Relaxed crystal structures

GaAsO4 (P2/c), relaxed in r2SCAN:
{"group": "P2/c", "cell": {"a": 4.387, "b": 5.359, "c": 4.774, "beta": 93}, "sites": [["Ga", "2e", 0, 0.1613, 0.25], ["As", "2f", 0.5, 0.6578, 0.25], ["O", "4g", 0.2427, 0.1236, 0.5931], ["O", "4g", 0.2785, 0.3944, 0.0645]]}
